Relaxed surfaces of Ca2K2Si2O7 (P63/mmc)

Miller indices refer to the conventional cell with roughly a = 5.8 Å, c = 14.0 Å. A slab's termination, or an adsorbate's site, needn't be the most stable one. Unless it was free, the lattice is the bulk crystal's, which may come from another functional.

A (10-10) slab (12 Ca, 12 K, 42 O and 12 Si atoms), relaxed in r2SCAN+rVV10 with the first 30 atoms held:
78
Lattice="5.6574 0 0 0 14.249 0 0 0 30.2583" pbc="T T F"
Ca 2.829 0 12.679
Ca 2.829 3.562 12.679
Ca 2.829 7.125 12.679
Ca 2.829 10.687 12.679
O 1.356 1.545 13.529
O 4.301 1.545 13.529
O 1.356 5.58 13.529
O 4.301 5.58 13.529
Si 0 1.957 14.313
O 0 3.562 14.313
Si 0 5.168 14.313
K 0 8.308 14.313
K 0 13.066 14.313
O 2.829 8.669 14.38
O 2.829 12.704 14.38
K 2.829 1.183 15.946
O 0 1.545 15.879
O 0 5.58 15.879
K 2.829 5.941 15.946
Si 2.829 9.081 15.946
O 2.829 10.687 15.946
Si 2.829 12.293 15.946
O 1.472 8.669 16.729
O 4.185 8.669 16.729
O 1.472 12.704 16.729
O 4.185 12.704 16.729
Ca 0 0 17.579
Ca 0 3.562 17.579
Ca 0 7.125 17.579
Ca 0 10.687 17.579
Ca 0 3.527 8.093
Ca 0 6.924 8.119
O 1.483 5.39 8.415
O 4.174 5.39 8.415
O 1.496 2.248 8.837
O 4.162 2.248 8.837
Si 2.829 5.409 9.352
K 2.829 13.482 9.441
Si 2.829 2.447 9.685
O 0 8.238 9.7
K 2.829 9.077 9.721
O 0 13.233 9.709
O 2.829 4.046 10.325
O 2.829 6.594 10.423
O 0 10.689 10.372
K 0 1.234 10.89
Si 0 9.201 11.044
Si 0 12.261 10.974
O 2.829 1.626 11.071
K 0 5.963 11.163
O 1.34 8.945 11.917
O 4.317 8.945 11.917
O 1.351 12.409 11.898
O 4.306 12.409 11.898
O 1.488 1.821 18.341
O 4.169 1.821 18.341
O 1.477 5.285 18.36
O 4.18 5.285 18.36
K 2.829 13.088 19.095
Si 2.829 2.076 19.215
O 0 8.751 19.187
Si 2.829 5.136 19.284
K 2.829 8.358 19.368
O 0 13.718 19.835
O 2.829 3.564 19.886
O 0 11.17 19.933
K 0 1.953 20.538
O 2.829 6.109 20.55
O 2.829 1.114 20.559
Si 0 9.571 20.574
K 0 6.357 20.817
Si 0 12.534 20.906
O 1.333 9.373 21.421
O 4.325 9.373 21.421
O 1.346 12.514 21.844
O 4.312 12.514 21.844
Ca 2.829 14.049 22.139
Ca 2.829 10.651 22.166

A (10-10) slab (12 Ca, 12 K, 42 O and 12 Si atoms), relaxed in r2SCAN+rVV10 with the first 40 atoms held:
78
Lattice="5.6574 0 0 0 14.249 0 0 0 31.8914" pbc="T T F"
Si 0 1.957 12.679
O 0 3.562 12.679
Si 0 5.168 12.679
K 0 8.308 12.679
O 2.829 8.669 12.746
O 2.829 12.704 12.746
K 0 13.066 12.679
O 0 1.545 14.246
O 0 5.58 14.246
K 2.829 1.183 14.313
K 2.829 5.941 14.313
Si 2.829 9.081 14.313
O 2.829 10.687 14.313
Si 2.829 12.293 14.313
O 1.472 8.669 15.096
O 4.185 8.669 15.096
O 1.472 12.704 15.096
O 4.185 12.704 15.096
Ca 0 0 15.946
Ca 0 3.562 15.946
Ca 0 7.125 15.946
Ca 0 10.687 15.946
O 1.472 1.545 16.796
O 4.185 1.545 16.796
O 1.472 5.58 16.796
O 4.185 5.58 16.796
Si 2.829 1.957 17.579
O 2.829 3.562 17.579
Si 2.829 5.168 17.579
K 2.829 8.308 17.579
O 0 8.669 17.646
O 0 12.704 17.646
K 2.829 13.066 17.579
O 2.829 1.545 19.145
O 2.829 5.58 19.145
K 0 1.183 19.212
K 0 5.941 19.212
Si 0 9.081 19.212
O 0 10.687 19.212
Si 0 12.293 19.212
K 2.829 8.516 7.785
K 2.829 12.858 7.785
O 0 8.128 8.103
O 0 13.246 8.103
O 0 10.687 8.816
Si 0 9.109 9.359
Si 0 12.265 9.359
O 1.356 8.947 10.297
O 4.301 8.947 10.297
O 1.356 12.427 10.297
O 4.301 12.427 10.297
Ca 2.829 7.331 11.034
Ca 2.829 10.687 11.029
Ca 2.829 14.043 11.034
Ca 2.829 3.562 11.691
O 1.407 1.57 11.939
O 4.25 1.57 11.939
O 1.407 5.554 11.939
O 4.25 5.554 11.939
O 1.407 8.695 19.953
O 4.25 8.695 19.953
O 1.407 12.679 19.953
O 4.25 12.679 19.953
Ca 2.829 10.687 20.201
Ca 2.829 0.206 20.857
Ca 2.829 3.562 20.863
Ca 2.829 6.918 20.857
O 1.356 1.822 21.594
O 4.301 1.822 21.594
O 1.356 5.302 21.594
O 4.301 5.302 21.594
Si 0 1.984 22.532
Si 0 5.14 22.532
O 0 3.562 23.076
O 0 1.003 23.788
O 0 6.121 23.788
K 2.829 1.391 24.106
K 2.829 5.733 24.106

A (10-12) slab (12 Ca, 12 K, 42 O and 12 Si atoms), relaxed in r2SCAN+rVV10 with the first 32 atoms held:
78
Lattice="5.6574 0 0 0 17.2931 0 0 0 28.5566" pbc="T T F"
O 2.829 2.785 12.002
Ca 2.829 0.159 12.26
K 0 3.045 12.262
K 2.829 5.92 12.257
Ca 0 8.806 12.26
O 0 6.18 12.517
O 1.472 10.95 12.703
O 4.185 10.95 12.703
Si 0 15.204 12.696
K 2.829 13.641 13.603
O 0 16.527 13.605
O 0 13.977 13.753
Si 0 5.632 14.041
O 1.356 1.34 14.103
O 4.301 1.34 14.103
Ca 2.829 3.094 14.278
Ca 0 11.741 14.278
Si 0 0.557 14.515
O 1.356 4.849 14.453
O 4.301 4.849 14.453
O 0 9.505 14.804
O 0 6.955 14.951
K 2.829 9.84 14.953
Si 0 8.278 15.861
O 1.472 12.532 15.854
O 4.185 12.532 15.854
O 0 0.009 16.039
K 2.829 0.268 16.299
K 0 3.144 16.294
Ca 2.829 6.029 16.297
Ca 0 14.676 16.297
O 2.829 3.404 16.554
K 0 16.409 7.613
O 1.472 1.112 7.82
O 4.185 1.112 7.82
K 0 8.704 8.336
O 2.829 8.454 8.423
Si 2.829 0.607 8.512
Ca 0 2.559 8.534
O 2.829 16.282 8.801
O 1.462 3.802 9.938
O 4.196 3.802 9.938
O 2.829 1.363 10.043
Si 2.829 8.396 10.012
Ca 2.829 14.681 10.332
Si 2.829 3.034 10.417
Ca 0 5.848 10.36
O 1.459 7.717 10.646
O 4.198 7.717 10.646
O 2.829 9.954 10.621
O 2.829 12.545 11.01
K 0 12.481 11.071
Si 2.829 11.101 11.783
O 1.359 15.332 11.808
O 4.299 15.332 11.808
O 1.359 8.15 16.749
O 4.299 8.15 16.749
Si 2.829 12.381 16.773
O 2.829 10.936 17.546
K 0 11 17.486
O 2.829 13.528 17.935
O 1.459 15.765 17.91
O 4.198 15.765 17.91
Si 2.829 3.155 18.14
Ca 0 0.34 18.196
Ca 2.829 8.8 18.224
O 2.829 4.826 18.513
Si 2.829 15.085 18.545
O 1.462 2.387 18.618
O 4.196 2.387 18.618
O 2.829 7.199 19.755
Ca 0 3.63 20.022
Si 2.829 5.581 20.045
O 2.829 15.028 20.134
K 0 14.778 20.22
O 1.472 5.077 20.736
O 4.185 5.077 20.736
K 0 7.072 20.944

A (10-14) slab (16 Ca, 16 K, 56 O and 16 Si atoms), relaxed in r2SCAN+rVV10 with the first 44 atoms held:
104
Lattice="5.6574 0 0 0 24.2303 0 0 0 26.4675" pbc="T T F"
O 1.472 2.594 11.044
O 4.185 2.594 11.044
Si 2.829 1.718 11.171
O 2.829 7.686 11.161
O 0 14.021 11.544
Si 0 20.097 11.455
Ca 0 4.19 11.793
Ca 2.829 10.247 11.793
K 2.829 14.288 11.797
Ca 0 16.305 11.793
K 2.829 18.322 11.79
Ca 2.829 22.362 11.793
O 0 18.588 12.043
Si 0 12.512 12.131
O 2.829 0.694 12.425
Si 2.829 6.661 12.415
O 1.472 5.786 12.543
O 4.185 5.786 12.543
K 0 0.852 12.757
O 0 21.041 12.754
O 1.356 12.121 12.925
O 4.301 12.121 12.925
O 1.472 16.526 13.542
O 4.185 16.526 13.542
K 2.829 3.565 13.711
O 2.829 7.605 13.714
O 1.356 22.861 13.925
O 4.301 22.861 13.925
O 0 3.723 14.042
Si 0 21.986 14.052
Si 2.829 16.135 14.336
O 2.829 10.059 14.425
Ca 2.829 0.227 14.674
Ca 0 6.285 14.674
K 0 10.325 14.678
Ca 2.829 12.342 14.674
K 0 14.359 14.671
Ca 0 18.4 14.674
O 2.829 14.626 14.924
Si 2.829 8.55 15.013
Si 0 2.698 15.296
O 0 20.961 15.306
O 1.356 1.823 15.424
O 4.301 1.823 15.424
K 0 23.073 7.233
O 1.471 0.702 7.945
O 4.187 0.702 7.945
K 2.829 12.232 8.06
O 2.829 15.065 8.162
O 2.829 22.59 8.404
Si 2.829 0.027 8.487
Si 0 5.831 8.548
O 1.355 6.598 8.497
O 4.303 6.598 8.497
O 2.829 17.962 8.648
O 0 12.292 8.651
Ca 2.829 8.3 8.931
K 0 18.069 8.924
O 0 4.311 8.983
Ca 2.829 20.371 9.016
Ca 0 1.932 9.065
Si 2.829 16.36 9.149
Ca 0 14.521 9.211
O 1.371 9.993 9.342
O 4.287 9.993 9.342
K 2.829 4.493 9.387
Si 0 10.872 9.454
O 2.829 0.385 10.12
O 1.468 16.185 10.077
O 4.19 16.185 10.077
O 1.363 20.49 10.646
O 4.294 20.49 10.646
K 0 7.897 10.873
O 0 11.249 11.061
O 2.829 17.397 15.407
K 2.829 20.75 15.595
O 1.465 8.157 15.821
O 4.192 8.157 15.821
O 0 4.032 16.347
O 1.361 12.462 16.39
O 4.296 12.462 16.39
Si 2.829 17.775 17.014
O 1.458 18.654 17.125
O 4.199 18.654 17.125
K 0 24.154 17.08
Si 0 12.287 17.319
Ca 2.829 14.126 17.257
Ca 2.829 2.485 17.403
O 2.829 0.105 17.484
Ca 0 8.276 17.452
K 2.829 10.578 17.543
Ca 0 20.347 17.536
O 0 10.685 17.819
O 2.829 16.355 17.816
Si 2.829 22.816 17.919
Si 0 4.39 17.98
O 1.474 22.049 17.97
O 4.183 22.049 17.97
O 0 6.057 18.064
O 0 13.582 18.306
K 0 16.415 18.407
O 1.358 3.715 18.523
O 4.299 3.715 18.523
K 2.829 5.574 19.235

A (0001) slab (4 Ca, 4 K, 14 O and 4 Si atoms), relaxed in r2SCAN+rVV10 with the first 12 atoms held:
26
Lattice="5.6574 0 0 -2.8287 4.8994 0 0 0 28.2033" pbc="T T F"
Ca 0 0 11.342
K 2.829 1.633 12.526
O 0 1.7 12.887
O -1.356 4.049 12.887
O 1.356 4.049 12.887
Si 0 3.266 13.299
Ca 0 0 14.905
O 0 3.266 14.905
Si 0 3.266 16.51
O 0 1.7 16.922
O -1.356 4.049 16.922
O 1.356 4.049 16.922
O 2.829 1.633 7.557
Ca 0 0 8.272
Si 2.829 1.633 9.151
O 1.489 0.86 9.758
O 4.169 0.86 9.758
O 2.829 3.18 9.758
K 0 3.266 10.119
K 2.829 1.633 17.007
Ca 0 0 18.489
O 1.483 0.856 19.984
O 4.174 0.856 19.984
O 2.829 3.187 19.984
Si 2.829 1.633 20.054
K 0 3.266 20.199

A (0001) slab (8 Ca, 8 K, 28 O and 8 Si atoms), relaxed in r2SCAN+rVV10 with the first 24 atoms held:
52
Lattice="5.6574 0 0 0 9.7989 0 0 0 29.809" pbc="T T F"
K 2.829 1.633 12.526
K 0 6.533 12.526
O 0 1.7 12.887
O 1.356 4.049 12.887
O 4.301 4.049 12.887
O 2.829 6.6 12.887
O 1.472 8.949 12.887
O 4.185 8.949 12.887
Si 0 3.266 13.299
Si 2.829 8.166 13.299
Ca 0 0 14.905
O 0 3.266 14.905
Ca 2.829 4.899 14.905
O 2.829 8.166 14.905
Si 0 3.266 16.51
Si 2.829 8.166 16.51
O 0 1.7 16.922
O 1.356 4.049 16.922
O 4.301 4.049 16.922
O 2.829 6.6 16.922
O 1.472 8.949 16.922
O 4.185 8.949 16.922
K 2.829 1.633 17.284
K 0 6.533 17.284
O 2.829 1.208 7.734
Ca 0 0.514 8.209
O 0 8.098 8.618
K 2.829 8.26 9.217
Si 2.829 1.568 9.31
Si 0 6.744 9.424
O 1.453 0.832 9.906
O 4.205 0.832 9.906
O 2.829 3.084 9.894
O 1.33 6.123 9.948
O 4.328 6.123 9.948
K 0 3.386 10.135
Ca 2.829 4.913 11.287
Ca 0 0.062 11.461
Ca 2.829 4.962 18.348
Ca 0 0.013 18.522
K 2.829 8.285 19.674
O 1.499 1.223 19.861
O 4.158 1.223 19.861
O 1.376 5.731 19.903
O 4.281 5.731 19.903
O 0 7.984 19.915
Si 2.829 1.844 20.385
Si 0 6.468 20.499
K 0 3.361 20.592
O 2.829 3.199 21.191
Ca 2.829 5.413 21.6
O 0 6.107 22.075

A (10-10) slab (20 Ca, 20 K, 70 O and 20 Si atoms), relaxed in r2SCAN+rVV10 with the first 52 atoms held:
130
Lattice="5.6574 0 0 0 14.249 0 0 0 40.0572" pbc="T T F"
K 2.829 1.183 15.946
O 0 1.545 15.879
O 0 5.58 15.879
K 2.829 5.941 15.946
Si 2.829 9.081 15.946
O 2.829 10.687 15.946
Si 2.829 12.293 15.946
O 1.472 8.669 16.729
O 4.185 8.669 16.729
O 1.472 12.704 16.729
O 4.185 12.704 16.729
Ca 0 0 17.579
Ca 0 3.562 17.579
Ca 0 7.125 17.579
Ca 0 10.687 17.579
O 1.472 1.545 18.429
O 4.185 1.545 18.429
O 1.472 5.58 18.429
O 4.185 5.58 18.429
Si 2.829 1.957 19.212
O 2.829 3.562 19.212
Si 2.829 5.168 19.212
K 2.829 8.308 19.212
K 2.829 13.066 19.212
O 0 8.669 19.279
O 0 12.704 19.279
K 0 1.183 20.845
O 2.829 1.545 20.778
O 2.829 5.58 20.778
K 0 5.941 20.845
Si 0 9.081 20.845
O 0 10.687 20.845
Si 0 12.293 20.845
O 1.356 8.669 21.628
O 4.301 8.669 21.628
O 1.356 12.704 21.628
O 4.301 12.704 21.628
Ca 2.829 0 22.478
Ca 2.829 3.562 22.478
Ca 2.829 7.125 22.478
Ca 2.829 10.687 22.478
O 1.356 1.545 23.328
O 4.301 1.545 23.328
O 1.356 5.58 23.328
O 4.301 5.58 23.328
Si 0 1.957 24.111
O 0 3.562 24.111
Si 0 5.168 24.111
K 0 8.308 24.111
K 0 13.066 24.111
O 2.829 8.669 24.178
O 2.829 12.704 24.178
Ca 0 3.492 8.102
Ca 0 6.887 8.25
O 1.479 5.322 8.433
O 4.178 5.322 8.433
O 1.497 2.207 8.871
O 4.161 2.207 8.871
K 2.829 13.552 9.317
Si 2.829 5.378 9.368
Si 2.829 2.439 9.713
O 0 13.253 9.704
O 0 8.217 9.823
K 2.829 9.183 9.769
O 0 10.706 10.327
O 2.829 4.021 10.365
O 2.829 6.632 10.356
K 0 1.223 10.893
Si 0 12.259 10.951
O 2.829 1.571 11.087
Si 0 9.256 11.096
K 0 5.825 11.204
O 1.341 12.405 11.896
O 4.316 12.405 11.896
O 1.345 9.086 11.981
O 4.312 9.086 11.981
Ca 2.829 7.279 12.615
Ca 2.829 14.077 12.617
Ca 2.829 3.147 12.786
Ca 2.829 10.773 12.835
O 1.339 5.696 13.497
O 4.318 5.696 13.497
O 1.362 1.467 13.561
O 4.295 1.467 13.561
O 0 3.574 14.166
Si 0 1.943 14.307
Si 0 5.216 14.284
K 0 8.385 14.334
K 0 13.007 14.277
O 2.829 8.618 14.409
O 2.829 12.745 14.402
O 0 1.494 25.648
K 2.829 1.26 25.723
O 0 5.62 25.655
K 2.829 5.882 25.781
Si 2.829 9.067 25.75
Si 2.829 12.341 25.773
O 2.829 10.698 25.892
O 1.466 8.591 26.496
O 4.191 8.591 26.496
O 1.489 12.821 26.561
O 4.168 12.821 26.561
Ca 0 3.649 27.222
Ca 0 10.272 27.271
Ca 0 0.155 27.442
Ca 0 6.952 27.44
O 1.483 1.961 28.076
O 4.174 1.961 28.076
O 1.487 5.281 28.161
O 4.17 5.281 28.161
K 2.829 12.949 28.853
Si 2.829 2.132 28.961
O 0 8.695 28.97
Si 2.829 5.135 29.106
K 2.829 8.348 29.165
O 2.829 3.582 29.73
O 0 11.146 29.693
O 0 13.756 29.701
O 2.829 1.093 30.234
K 0 2.059 30.288
Si 0 9.564 30.344
O 2.829 6.128 30.353
K 0 6.428 30.74
Si 0 12.503 30.689
O 1.332 9.332 31.186
O 4.325 9.332 31.186
O 1.349 12.446 31.625
O 4.308 12.446 31.625
Ca 2.829 14.012 31.807
Ca 2.829 10.617 31.955

A (10-12) slab (20 Ca, 20 K, 70 O and 20 Si atoms), relaxed in r2SCAN+rVV10 with the first 50 atoms held:
130
Lattice="5.6574 0 0 0 17.2931 0 0 0 36.6305" pbc="T T F"
Si 0 0.557 14.515
O 1.356 4.849 14.453
O 4.301 4.849 14.453
O 0 9.505 14.804
O 0 6.955 14.951
K 2.829 9.84 14.953
Si 0 8.278 15.861
O 1.472 12.532 15.854
O 4.185 12.532 15.854
O 0 0.009 16.039
K 2.829 0.268 16.299
K 0 3.144 16.294
Ca 2.829 6.029 16.297
Ca 0 14.676 16.297
O 2.829 3.404 16.554
O 1.356 8.174 16.74
O 4.301 8.174 16.74
Si 2.829 12.428 16.733
K 0 10.865 17.64
O 2.829 13.751 17.642
O 2.829 11.201 17.79
Si 2.829 2.856 18.078
O 1.472 15.857 18.14
O 4.185 15.857 18.14
Ca 0 0.318 18.315
Ca 2.829 8.965 18.315
O 1.472 2.072 18.49
O 4.185 2.072 18.49
Si 2.829 15.074 18.552
O 2.829 6.728 18.841
O 2.829 4.179 18.988
K 0 7.064 18.99
Si 2.829 5.502 19.898
O 1.356 9.756 19.891
O 4.301 9.756 19.891
O 2.829 14.526 20.076
K 2.829 0.368 20.331
Ca 0 3.253 20.334
Ca 2.829 11.9 20.334
K 0 14.785 20.336
O 0 0.627 20.591
O 1.472 5.397 20.777
O 4.185 5.397 20.777
Si 0 9.651 20.77
K 2.829 8.089 21.677
O 0 10.974 21.679
O 0 8.425 21.827
Si 0 0.079 22.115
O 1.356 13.081 22.177
O 4.301 13.081 22.177
O 1.472 1.304 7.927
O 4.185 1.304 7.927
K 0 16.573 7.903
K 0 8.719 8.315
O 2.829 8.298 8.38
Ca 0 2.777 8.532
Si 2.829 0.804 8.617
O 2.829 16.481 8.9
O 1.459 3.984 9.97
O 4.198 3.984 9.97
Si 2.829 8.44 9.965
O 2.829 1.586 10.151
O 2.829 10.094 10.319
Ca 0 5.943 10.352
Ca 2.829 14.901 10.436
Si 2.829 3.255 10.48
O 1.466 7.825 10.677
O 4.191 7.825 10.677
K 0 12.333 10.867
O 2.829 12.638 11.06
Si 2.829 11.087 11.63
O 1.363 15.819 11.781
O 4.294 15.819 11.781
O 2.829 3.121 12.097
K 0 3.064 12.232
Ca 2.829 0.478 12.27
K 2.829 5.948 12.267
Ca 0 8.832 12.253
O 0 6.052 12.5
O 1.485 10.788 12.521
O 4.173 10.788 12.521
Si 0 15.39 12.563
O 0 13.835 13.06
K 2.829 13.751 13.541
O 1.343 1.305 14.023
O 4.314 1.305 14.023
O 0 16.246 13.962
Si 0 5.617 14.051
Ca 0 11.725 14.128
Ca 2.829 3.136 14.295
Ca 2.829 14.793 22.335
Ca 0 6.204 22.502
Si 0 12.313 22.579
O 1.343 16.624 22.607
O 4.314 16.624 22.607
O 0 1.683 22.669
K 2.829 4.178 23.09
O 0 4.094 23.571
Si 0 2.539 24.067
O 1.485 7.141 24.11
O 4.173 7.141 24.11
O 0 11.877 24.13
Ca 2.829 0.158 24.36
Ca 0 9.097 24.377
K 2.829 11.982 24.363
K 0 14.865 24.398
O 2.829 14.808 24.534
O 1.363 2.11 24.849
O 4.294 2.11 24.849
Si 2.829 6.842 25.001
O 2.829 5.291 25.571
K 0 5.596 25.764
O 1.466 10.104 25.954
O 4.191 10.104 25.954
Ca 2.829 3.028 26.195
Si 2.829 14.674 26.15
O 2.829 7.836 26.312
Ca 0 11.986 26.278
O 2.829 16.343 26.48
Si 2.829 9.489 26.666
O 1.459 13.945 26.661
O 4.198 13.945 26.661
O 2.829 1.448 27.731
Si 2.829 17.125 28.014
Ca 0 15.152 28.099
K 0 9.21 28.316
O 2.829 9.632 28.25
K 0 1.356 28.728
O 1.472 16.625 28.703
O 4.185 16.625 28.703

A (10-14) slab (24 Ca, 24 K, 84 O and 24 Si atoms), relaxed in r2SCAN+rVV10 with the first 52 atoms held:
156
Lattice="5.6574 0 0 0 24.2303 0 0 0 32.2299" pbc="T T F"
O 1.472 16.526 13.542
O 4.185 16.526 13.542
K 2.829 3.565 13.711
O 2.829 7.605 13.714
O 1.356 22.861 13.925
O 4.301 22.861 13.925
O 0 3.723 14.042
Si 0 21.986 14.052
Si 2.829 16.135 14.336
O 2.829 10.059 14.425
Ca 2.829 0.227 14.674
Ca 0 6.285 14.674
K 0 10.325 14.678
Ca 2.829 12.342 14.674
K 0 14.359 14.671
Ca 0 18.4 14.674
O 2.829 14.626 14.924
Si 2.829 8.55 15.013
Si 0 2.698 15.296
O 0 20.961 15.306
O 1.356 1.823 15.424
O 4.301 1.823 15.424
O 2.829 17.079 15.635
K 2.829 21.12 15.638
O 1.472 8.159 15.806
O 4.185 8.159 15.806
O 1.356 12.563 16.424
O 4.301 12.563 16.424
O 0 3.643 16.595
K 0 23.832 16.592
O 1.472 18.899 16.806
O 4.185 18.899 16.806
Si 2.829 18.023 16.933
O 2.829 23.991 16.923
Si 0 12.172 17.217
O 0 6.096 17.306
Ca 2.829 2.322 17.556
K 2.829 6.363 17.559
Ca 0 8.379 17.556
K 2.829 10.396 17.552
Ca 2.829 14.437 17.556
Ca 0 20.495 17.556
O 0 10.663 17.805
Si 0 4.587 17.894
O 2.829 16.999 18.188
Si 2.829 22.966 18.178
O 1.472 22.09 18.305
O 4.185 22.09 18.305
O 0 13.116 18.516
K 0 17.157 18.519
O 1.356 4.196 18.687
O 4.301 4.196 18.687
K 0 23.005 7.486
K 2.829 12.259 7.996
O 1.481 0.685 8.146
O 4.177 0.685 8.146
O 2.829 15.186 8.091
O 2.829 22.562 8.29
O 1.361 6.688 8.649
O 4.297 6.688 8.649
Si 2.829 24.178 8.596
Si 0 5.939 8.727
O 0 12.421 8.694
K 0 18.044 8.844
O 2.829 18.033 8.756
Ca 2.829 8.448 8.929
Ca 0 2.012 9.076
O 1.368 10.121 9.136
O 4.289 10.121 9.136
Ca 2.829 20.496 9.103
O 0 4.418 9.175
Ca 0 14.573 9.197
Si 2.829 16.402 9.157
Si 0 10.942 9.359
K 2.829 4.547 9.526
O 1.483 16.177 10.102
O 4.174 16.177 10.102
O 2.829 0.094 10.318
O 1.366 20.886 10.697
O 4.291 20.886 10.697
O 1.49 2.456 10.909
O 4.167 2.456 10.909
K 0 8.133 10.88
O 0 11.113 11.057
Si 2.829 1.561 11.157
O 2.829 8.143 11.247
O 0 13.889 11.427
Si 0 20.296 11.36
O 0 18.678 11.488
K 2.829 18.293 11.62
Ca 0 4.209 11.694
K 2.829 14.319 11.697
Ca 0 16.398 11.782
Ca 2.829 10.486 11.949
Ca 2.829 22.561 11.902
Si 0 12.406 12.085
O 1.477 5.934 12.252
O 4.181 5.934 12.252
Si 2.829 6.846 12.263
O 2.829 0.948 12.645
K 0 0.854 12.714
O 1.362 12.155 12.941
O 4.296 12.155 12.941
O 0 20.79 12.913
O 1.467 8.566 19.289
O 4.191 8.566 19.289
O 2.829 24.162 19.316
K 2.829 19.867 19.516
O 0 19.774 19.585
Si 0 13.875 19.966
O 1.352 14.787 19.978
O 4.305 14.787 19.978
Si 2.829 8.316 20.145
Ca 0 10.235 20.281
Ca 0 22.39 20.327
Ca 2.829 4.324 20.448
K 0 6.403 20.533
Ca 2.829 16.513 20.535
K 0 2.429 20.61
O 2.829 2.043 20.742
O 2.829 6.832 20.802
Si 2.829 0.426 20.87
O 0 12.578 20.983
Si 0 19.16 21.073
O 2.829 9.608 21.173
K 2.829 12.588 21.35
O 1.339 18.266 21.321
O 4.319 18.266 21.321
O 1.462 24.066 21.533
O 4.195 24.066 21.533
O 0 20.628 21.912
O 1.345 4.545 22.128
O 4.312 4.545 22.128
K 0 16.175 22.704
Si 2.829 9.779 22.871
Ca 2.829 6.148 23.033
Ca 0 0.225 23.127
Si 0 4.32 23.073
O 1.461 10.601 23.094
O 4.197 10.601 23.094
O 2.829 16.304 23.055
Ca 2.829 18.709 23.153
Ca 0 12.273 23.301
K 2.829 2.677 23.386
O 0 2.689 23.474
O 2.829 8.3 23.536
Si 2.829 14.783 23.503
O 1.468 14.033 23.581
O 4.189 14.033 23.581
Si 0 20.774 23.634
O 0 22.39 23.94
O 0 5.535 24.139
O 1.348 20.036 24.083
O 4.309 20.036 24.083
K 0 8.462 24.234
K 2.829 21.947 24.744

A (10-10) slab (20 Ca, 20 K, 70 O and 20 Si atoms), relaxed in r2SCAN+rVV10 with the first 48 atoms held:
130
Lattice="5.6574 0 0 0 14.249 0 0 0 41.6903" pbc="T T F"
O 1.472 1.545 16.796
O 4.185 1.545 16.796
O 1.472 5.58 16.796
O 4.185 5.58 16.796
Si 2.829 1.957 17.579
O 2.829 3.562 17.579
Si 2.829 5.168 17.579
K 2.829 8.308 17.579
O 0 8.669 17.646
O 0 12.704 17.646
K 2.829 13.066 17.579
O 2.829 1.545 19.145
O 2.829 5.58 19.145
K 0 1.183 19.212
K 0 5.941 19.212
Si 0 9.081 19.212
O 0 10.687 19.212
Si 0 12.293 19.212
O 1.356 8.669 19.995
O 4.301 8.669 19.995
O 1.356 12.704 19.995
O 4.301 12.704 19.995
Ca 2.829 0 20.845
Ca 2.829 3.562 20.845
Ca 2.829 7.125 20.845
Ca 2.829 10.687 20.845
O 1.356 1.545 21.695
O 4.301 1.545 21.695
O 1.356 5.58 21.695
O 4.301 5.58 21.695
Si 0 1.957 22.478
O 0 3.562 22.478
Si 0 5.168 22.478
K 0 8.308 22.478
O 2.829 8.669 22.545
O 2.829 12.704 22.545
K 0 13.066 22.478
O 0 1.545 24.044
O 0 5.58 24.044
K 2.829 1.183 24.111
K 2.829 5.941 24.111
Si 2.829 9.081 24.111
O 2.829 10.687 24.111
Si 2.829 12.293 24.111
O 1.472 8.669 24.895
O 4.185 8.669 24.895
O 1.472 12.704 24.895
O 4.185 12.704 24.895
K 2.829 8.442 7.998
K 2.829 12.932 7.998
O 0 8.15 8.309
O 0 13.223 8.309
O 0 10.687 9.108
Si 0 9.09 9.594
Si 0 12.283 9.594
O 1.366 8.909 10.523
O 4.291 8.909 10.523
O 1.366 12.465 10.523
O 4.291 12.465 10.523
Ca 2.829 10.687 11.113
Ca 2.829 7.205 11.231
Ca 2.829 14.169 11.231
Ca 2.829 3.562 11.448
O 1.379 1.857 11.855
O 4.279 1.857 11.855
O 1.379 5.267 11.855
O 4.279 5.267 11.855
Si 0 2.005 12.71
Si 0 5.119 12.71
K 0 8.562 12.85
K 0 12.812 12.85
O 2.829 8.127 13.154
O 2.829 13.247 13.154
O 0 3.562 13.441
O 2.829 10.687 13.576
O 0 1.057 14.014
O 0 6.067 14.014
K 2.829 1.294 14.329
K 2.829 5.83 14.329
Si 2.829 9.187 14.365
Si 2.829 12.187 14.365
O 1.485 9.057 15.257
O 4.172 9.057 15.257
O 1.485 12.317 15.257
O 4.172 12.317 15.257
Ca 0 7.26 15.901
Ca 0 14.113 15.901
Ca 0 3.562 16.033
Ca 0 10.687 16.139
Ca 0 3.562 25.552
Ca 0 10.687 25.657
Ca 0 0.136 25.789
Ca 0 6.989 25.789
O 1.485 1.932 26.433
O 4.172 1.932 26.433
O 1.485 5.192 26.433
O 4.172 5.192 26.433
Si 2.829 2.062 27.325
Si 2.829 5.062 27.325
K 2.829 8.419 27.361
K 2.829 12.955 27.361
O 0 8.182 27.676
O 0 13.192 27.676
O 2.829 3.562 28.114
O 0 10.687 28.249
O 2.829 1.002 28.536
O 2.829 6.122 28.536
K 0 1.437 28.841
K 0 5.687 28.841
Si 0 9.13 28.981
Si 0 12.244 28.981
O 1.379 8.982 29.836
O 4.279 8.982 29.836
O 1.379 12.392 29.836
O 4.279 12.392 29.836
Ca 2.829 10.687 30.242
Ca 2.829 0.08 30.459
Ca 2.829 7.044 30.459
Ca 2.829 3.562 30.577
O 1.366 1.784 31.168
O 4.291 1.784 31.168
O 1.366 5.34 31.168
O 4.291 5.34 31.168
Si 0 1.966 32.096
Si 0 5.159 32.096
O 0 3.562 32.582
O 0 1.026 33.382
O 0 6.099 33.382
K 2.829 1.317 33.692
K 2.829 5.807 33.692
